Relaxed surfaces of In2Ge2O7 (Fd-3m)

Miller indices refer to the conventional cell with roughly a = 9.7 Å. A slab's termination, or an adsorbate's site, needn't be the most stable one. Unless it was free, the lattice is the bulk crystal's, which may come from another functional.

A (110) slab (12 Ge, 12 In and 42 O atoms), relaxed in r2SCAN+rVV10:
66
Lattice="6.8705 0 0 0 9.7164 0 0 0 24.6458" pbc="T T F"
In 1.718 2.939 7.322
O 3.627 3.485 7.413
O 6.679 3.485 7.413
O 0.261 6.136 7.396
O 3.174 6.136 7.396
Ge 1.718 6.936 7.636
O 1.718 8.54 8.256
Ge 3.508 4.763 8.714
Ge 6.798 4.763 8.714
O 1.718 1.297 8.809
O 5.153 1.513 8.872
O 5.153 5.433 8.914
O 5.153 8.516 8.868
O 1.718 4.26 9.031
In 3.522 0.088 9.094
In 6.784 0.088 9.094
O 0.319 6.168 10.125
O 3.117 6.168 10.125
O 3.745 3.634 10.275
O 6.561 3.634 10.275
In 5.153 7.121 10.383
Ge 5.153 2.406 10.512
In 1.718 2.444 10.595
Ge 1.718 7.197 10.73
O 0.406 8.502 10.896
O 3.029 8.502 10.896
O 3.727 1.235 10.967
O 6.579 1.235 10.967
O 1.718 0.748 12.323
O 5.153 3.145 12.323
O 1.718 3.637 12.323
In 3.532 4.702 12.323
In 6.774 4.702 12.323
O 5.153 6.066 12.323
O 1.718 6.353 12.323
O 5.153 8.952 12.323
Ge 0.002 9.697 12.323
Ge 3.434 9.697 12.323
O 3.727 1.235 13.679
O 6.579 1.235 13.679
O 0.406 8.502 13.749
O 3.029 8.502 13.749
Ge 1.718 7.197 13.916
In 1.718 2.444 14.051
Ge 5.153 2.406 14.133
In 5.153 7.121 14.262
O 3.745 3.634 14.37
O 6.561 3.634 14.37
O 0.319 6.168 14.521
O 3.117 6.168 14.521
In 3.522 0.088 15.552
In 6.784 0.088 15.552
O 1.718 4.26 15.615
O 5.153 5.433 15.731
O 1.718 1.297 15.837
O 5.153 1.513 15.774
O 5.153 8.516 15.778
Ge 3.508 4.763 15.931
Ge 6.798 4.763 15.931
O 1.718 8.54 16.389
Ge 1.718 6.936 17.01
O 3.627 3.485 17.232
O 6.679 3.485 17.232
O 0.261 6.136 17.25
O 3.174 6.136 17.25
In 1.718 2.939 17.324

A (331) slab (20 Ge, 20 In and 70 O atoms), relaxed in r2SCAN+rVV10 with the first 44 atoms held:
110
Lattice="6.8705 0 0 3.4353 14.974 0 0 0 25.3402" pbc="T T F"
O 5.153 5.474 10.72
Ge 3.435 4.729 10.895
Ge 6.871 4.729 10.895
Ge 5.153 12.216 10.895
In 8.588 12.216 10.895
O 1.718 3.984 11.071
O 3.753 11.106 11.483
O 6.553 11.106 11.483
O 5.153 1.619 11.628
O 1.718 1.182 11.731
In 0 0 12.01
In 3.435 0 12.01
O 3.118 6.232 11.979
O 7.188 6.232 11.979
Ge 1.718 7.487 12.01
In 5.153 7.487 12.01
O 3.118 8.742 12.04
O 7.188 8.742 12.04
O 8.588 13.792 12.288
O 5.153 13.355 12.391
O 3.753 3.868 12.537
O 6.553 3.868 12.537
O 8.588 10.99 12.949
In 1.718 2.758 13.124
Ge 5.153 2.758 13.124
Ge 3.435 10.245 13.124
Ge 6.871 10.245 13.124
O 5.153 9.5 13.3
O 3.753 1.649 13.712
O 6.553 1.649 13.712
O 1.718 7.136 13.857
O 5.153 6.699 13.96
In 3.435 5.517 14.239
In 6.871 5.517 14.239
O 3.753 11.749 14.209
O 6.553 11.749 14.209
Ge 5.153 13.004 14.239
In 8.588 13.004 14.239
O 3.753 14.259 14.269
O 6.553 14.259 14.269
O 1.718 4.335 14.518
O 5.153 3.898 14.621
O 3.118 9.384 14.766
O 7.188 9.384 14.766
O 1.718 5.478 7.147
O 5.153 5.187 7.225
O 3.644 10.507 7.367
O 6.662 10.507 7.367
O 3.799 12.956 7.441
O 6.507 12.956 7.441
In 8.588 11.624 7.508
Ge 5.153 11.587 7.617
In 3.439 4.07 7.715
In 6.867 4.07 7.715
O 5.153 2.537 7.832
O 1.718 2.86 7.784
O 3.228 7.779 8.061
O 7.078 7.779 8.061
Ge 1.718 6.727 8.538
O 1.718 0.004 8.58
In 5.153 6.754 8.56
O 8.588 13.576 8.633
Ge 3.512 14.179 8.73
Ge 6.793 14.179 8.73
O 3.093 5.596 9.301
O 7.213 5.596 9.301
O 5.153 11.175 9.374
In 3.394 9.385 9.491
In 6.912 9.385 9.491
O 8.588 10.709 9.458
O 3.794 0.737 9.612
O 6.512 0.737 9.612
Ge 5.153 2.035 9.608
In 1.718 1.998 9.658
O 3.733 3.193 9.893
O 6.573 3.193 9.893
O 8.588 7.863 10.131
O 5.153 8.341 10.058
O 3.711 13.34 10.333
O 6.595 13.34 10.333
O 1.718 1.49 15.223
In 5.153 8.467 15.211
Ge 3.434 0.714 15.403
Ge 6.872 0.714 15.403
Ge 8.588 8.393 15.389
O 5.153 0.032 15.583
O 3.24 7.135 15.994
O 7.066 7.135 15.994
O 5.153 12.546 16.029
O 8.588 12.162 16.123
In 1.718 3.257 16.426
Ge 5.153 3.432 16.357
O 3.761 2.281 16.47
O 6.545 2.281 16.47
In 3.433 10.97 16.524
In 6.872 10.97 16.524
O 3.681 4.631 16.848
O 6.624 4.631 16.848
O 5.153 9.799 16.778
O 8.588 9.465 16.908
O 3.788 14.81 17.039
O 6.518 14.81 17.039
Ge 3.448 6.284 17.547
Ge 6.857 6.284 17.547
Ge 5.153 13.553 17.474
In 8.588 13.724 17.515
O 5.153 6.65 18.144
O 3.635 12.578 18.14
O 6.67 12.579 18.14
O 1.718 6.106 18.194

A (210) slab (20 Ge, 20 In and 70 O atoms), relaxed in r2SCAN+rVV10 with the first 43 atoms held:
110
Lattice="9.7164 0 0 -4.8582 10.8633 0 0 0 25.5456" pbc="T T F"
O 8.502 1.228 10.771
O -1.664 7.061 10.972
O 1.215 7.061 10.972
O 4.093 7.061 10.972
O 3.644 2.031 11.173
O 6.073 1.429 11.374
In 2.429 0 11.515
Ge 7.287 0 11.515
In 0 5.432 11.515
Ge 4.858 5.432 11.515
O 3.644 9.435 11.657
O -3.644 8.832 11.858
O -1.215 3.802 12.058
O 1.664 3.802 12.058
O 5.624 3.802 12.058
O 1.215 9.635 12.259
O -1.215 9.033 12.46
In 0 2.173 12.602
Ge 4.858 2.173 12.602
Ge -2.429 7.604 12.602
In 2.429 7.604 12.602
O 6.073 6.176 12.743
O 3.644 5.573 12.944
O 1.215 0.543 13.145
O 4.093 0.543 13.145
O 8.053 0.543 13.145
O -1.215 6.376 13.346
O 1.215 5.774 13.546
Ge 2.429 4.345 13.688
In 7.287 4.345 13.688
Ge 0 9.777 13.688
In 4.858 9.777 13.688
O 3.644 2.917 13.83
O 6.073 2.314 14.03
O -3.195 8.147 14.231
O 0.766 8.147 14.231
O 3.644 8.147 14.231
O 1.215 3.117 14.432
O 8.502 2.515 14.633
In 2.429 1.086 14.774
Ge 7.287 1.086 14.774
Ge 0 6.518 14.774
In 4.858 6.518 14.774
O 0.419 5.371 7.214
O 3.51 5.817 7.623
O 1.602 8.589 7.57
O 6.528 5.981 7.652
In 4.922 7.239 7.722
O 1.461 0.392 7.764
O 8.443 0.21 8.031
O -0.406 2.538 8.31
In 1.677 6.609 8.288
Ge 0.025 4.19 8.4
Ge 2.595 9.735 8.443
In -2.481 9.6 8.466
In 4.741 4.323 8.557
O -1.137 7.859 8.645
O 3.294 2.724 8.724
O 6.103 2.722 8.779
Ge 0.194 0.929 9.013
O 3.773 8.51 8.954
Ge -2.34 6.483 9.278
O 6.136 7.944 9.302
In 4.768 1.318 9.495
O -1.258 4.917 9.46
O 1.277 4.56 9.62
O 1.58 10.226 9.822
O -1.141 10.404 9.891
O -4.122 10.291 10.01
O 6.091 5.345 10.088
O 1.242 1.83 10.397
In 7.263 3.141 10.438
Ge 2.455 3.253 10.359
O 3.689 4.604 10.395
Ge 4.844 8.643 10.53
In -0.072 8.663 10.541
O 1.193 10.567 14.821
O -1.264 9.843 15.072
O -0.717 4.874 15.189
O 6.088 4.852 15.344
O 3.359 5.016 15.353
O 3.537 10.746 15.74
Ge 0.012 3.307 15.788
O -3.808 10.054 15.75
Ge -2.49 8.704 15.897
In 2.106 8.893 15.87
O -1.395 7.111 15.975
In 4.858 3.207 16.068
O 1.412 6.654 16.15
O 0.706 1.668 16.254
O 6.444 1.75 16.402
O 3.623 1.444 16.489
O 5.751 7.213 16.709
In -2.226 5.346 16.856
Ge 2.467 5.318 16.89
O 1.165 4.125 17.043
In -0.439 10.388 17.075
Ge -0.018 0.206 17.199
O -1.111 3.558 17.209
O -2.029 9.149 17.538
O 1.24 9.482 17.583
Ge 7.396 2.395 17.748
O 3.522 3.941 17.687
Ge 4.503 7.804 17.75
In 2.136 2.327 17.859
O 3.279 6.643 17.959
O 4.242 9.424 18.043
O 6.314 3.793 18.067
O 8.385 1.092 18.297
O 1.291 0.581 18.444

A (210) slab (32 Ge, 32 In and 112 O atoms), relaxed in r2SCAN+rVV10 with the first 65 atoms held:
176
Lattice="9.7164 0 0 -4.8582 10.8633 0 0 0 32.0636" pbc="T T F"
O 3.644 5.573 12.944
O 1.215 0.543 13.145
O 4.093 0.543 13.145
O 8.053 0.543 13.145
O -1.215 6.376 13.346
O 1.215 5.774 13.546
Ge 2.429 4.345 13.688
In 7.287 4.345 13.688
Ge 0 9.777 13.688
In 4.858 9.777 13.688
O 3.644 2.917 13.83
O 6.073 2.314 14.03
O -3.195 8.147 14.231
O 0.766 8.147 14.231
O 3.644 8.147 14.231
O 1.215 3.117 14.432
O 8.502 2.515 14.633
In 2.429 1.086 14.774
Ge 7.287 1.086 14.774
Ge 0 6.518 14.774
In 4.858 6.518 14.774
O 1.215 10.521 14.916
O -1.215 9.918 15.117
O -0.766 4.888 15.317
O 3.195 4.888 15.317
O 6.073 4.888 15.317
O 3.644 10.722 15.518
O -3.644 10.119 15.719
Ge 0 3.259 15.861
In 4.858 3.259 15.861
Ge -2.429 8.691 15.861
In 2.429 8.691 15.861
O -1.215 7.262 16.002
O 1.215 6.66 16.203
O 0.766 1.629 16.404
O 3.644 1.629 16.404
O 6.522 1.629 16.404
O 6.073 7.463 16.605
O 3.644 6.86 16.805
Ge 0 0 16.947
In 4.858 0 16.947
In -2.429 5.432 16.947
Ge 2.429 5.432 16.947
O 1.215 4.003 17.089
O -1.215 3.401 17.289
O -1.664 9.234 17.49
O 1.215 9.234 17.49
O 4.093 9.234 17.49
O 3.644 4.204 17.691
O 6.073 3.601 17.892
In 2.429 2.173 18.033
Ge 7.287 2.173 18.033
In 0 7.604 18.033
Ge 4.858 7.604 18.033
O 8.502 0.744 18.175
O 1.215 0.142 18.376
O -1.215 5.975 18.576
O 1.664 5.975 18.576
O 5.624 5.975 18.576
O 6.073 0.945 18.777
O 3.644 0.342 18.978
In 0 4.345 19.12
Ge 4.858 4.345 19.12
Ge -2.429 9.777 19.12
In 2.429 9.777 19.12
O 0.496 5.43 7.244
O 1.698 8.638 7.542
O 6.562 6.089 7.618
O 1.599 0.325 7.699
O 3.495 5.867 7.708
In 4.923 7.277 7.77
O 8.56 0.189 7.99
O -0.172 2.513 8.073
Ge 0.051 4.19 8.346
In 1.652 6.698 8.391
In -2.395 9.54 8.445
Ge 2.656 9.77 8.453
In 4.671 4.341 8.576
O -1.075 7.856 8.681
O 3.254 2.743 8.775
O 6.038 2.745 8.78
Ge 0.322 0.937 8.865
O 3.792 8.52 9.04
O -1.366 4.795 9.277
Ge -2.312 6.446 9.262
O -3.528 7.954 9.364
In 4.739 1.344 9.544
O 1.19 4.54 9.683
O 1.612 10.297 9.789
O -1.142 10.425 9.907
O -4.085 10.328 9.991
O 6.045 5.36 10.066
O 1.221 1.827 10.345
In 7.217 3.214 10.423
Ge 2.419 3.273 10.377
O 3.642 4.656 10.44
In -0.071 8.706 10.568
Ge 4.914 8.711 10.562
O 8.425 1.353 10.696
O 1.269 7.099 10.689
O -1.599 6.871 10.966
O 4.214 7.135 11.14
O 3.553 2.045 11.27
O 5.984 1.38 11.39
In 2.39 0.089 11.482
Ge 7.3 0.073 11.49
Ge 4.867 5.449 11.54
In 0.117 5.456 11.566
O 3.643 9.5 11.63
O -3.577 8.858 11.911
O 1.612 3.755 12.04
O 5.645 3.785 12.049
O -1.217 3.862 12.021
O 1.234 9.643 12.226
O -1.186 8.981 12.444
In -0.049 2.156 12.487
In 2.497 7.596 12.454
Ge 4.844 2.183 12.642
Ge -2.417 7.562 12.622
O 6.097 6.141 12.78
O -3.621 8.332 19.242
O 3.669 7.755 19.447
O 4.048 2.735 19.64
O 8.075 2.645 19.719
O 1.213 2.715 19.724
O -1.173 8.605 19.822
O 1.282 8.015 20.058
Ge 4.806 1.119 20.179
In -2.489 6.384 20.195
Ge 2.467 6.551 20.171
O 6.13 4.444 20.442
O 3.669 5.133 20.37
In -0.1 1.158 20.459
O -3.282 10.264 20.829
O 0.645 10.369 20.814
O 1.284 5.374 20.931
O 3.533 10.301 20.94
O -1.208 4.682 21.1
In 4.933 8.645 21.093
Ge 7.231 3.246 21.305
In 2.525 3.351 21.265
Ge -0.004 8.714 21.302
O 5.975 1.895 21.36
O 3.481 1.223 21.583
O -0.726 7.054 21.644
O 6.086 6.994 21.84
O 3.382 7.227 21.877
O 8.358 2.08 22.27
Ge 0.022 5.492 22.25
In 6.876 0.164 22.43
O 0.948 1.269 22.395
Ge 2.339 0 22.461
O -1.397 9.297 22.491
O 0.715 3.835 22.721
O 1.333 8.827 22.677
In 4.844 5.499 22.803
O 6.429 3.98 22.875
O 3.627 3.701 23.053
In -2.229 7.552 23.331
O -3.914 9.322 23.276
Ge 2.445 7.543 23.386
O 1.157 6.311 23.511
In 4.382 1.743 23.582
Ge -0.018 2.37 23.732
O -1.132 5.753 23.675
O 2.845 0.465 24.081
O 6.073 0.875 24.121
Ge 7.402 4.575 24.231
Ge 4.526 10.003 24.208
O 3.456 6.21 24.3
In 2.081 4.548 24.377
O 3.225 8.918 24.386
O 9.1 0.742 24.597
O 6.287 5.948 24.568
O -1.335 3.286 24.805
O 1.278 2.793 24.965
